Relaxed structures from a DFT study of gaseous GaEtCl2; name: dichloro(ethyl)gallium

They can include metastable forms and fragments. An ion may have rearranged or come apart. Learned potentials proposed many of the starting structures.

The neutral form of GaEtCl2 (2 C, 2 Cl, 1 Ga and 5 H atoms, singlet), relaxed in ωB97X-D3(BJ):
10
pbc="F F F"
Ga -0.048 1.162 -1.081
C 0.379 -1.103 0.706
C -0.559 0.079 0.457
H 0.404 -1.782 -0.15
H 1.405 -0.771 0.881
H 0.06 -1.679 1.579
H -0.597 0.749 1.321
H -1.588 -0.253 0.289
Cl 1.699 0.743 -2.238
Cl -1.155 2.854 -1.764

The cation of GaEtCl2 (2 C, 2 Cl, 1 Ga and 5 H atoms, charge +1, doublet), relaxed in ωB97X-D3(BJ):
10
pbc="F F F"
Ga -0.215 0.546 -1.606
C -0.32 -0.17 1.177
C 0.741 -0.402 0.166
H 0.071 -0.616 2.114
H -1.253 -0.696 0.965
H -0.493 0.885 1.4
H 0.863 -1.405 -0.244
H 1.641 0.214 0.2
Cl 0.292 2.544 -1.602
Cl -1.327 -0.9 -2.57

The anion of GaEtCl2 (2 C, 2 Cl, 1 Ga and 5 H atoms, charge -1, doublet), relaxed in ωB97X-D3(BJ):
10
pbc="F F F"
Ga -0.851 1.519 -0.517
C 0.603 -0.934 0.246
C -0.6 -0.093 0.676
H 0.75 -1.817 0.884
H 1.521 -0.34 0.28
H 0.484 -1.281 -0.784
H -0.48 0.263 1.705
H -1.522 -0.684 0.64
Cl -1.041 0.712 -2.653
Cl 1.137 2.656 -0.478
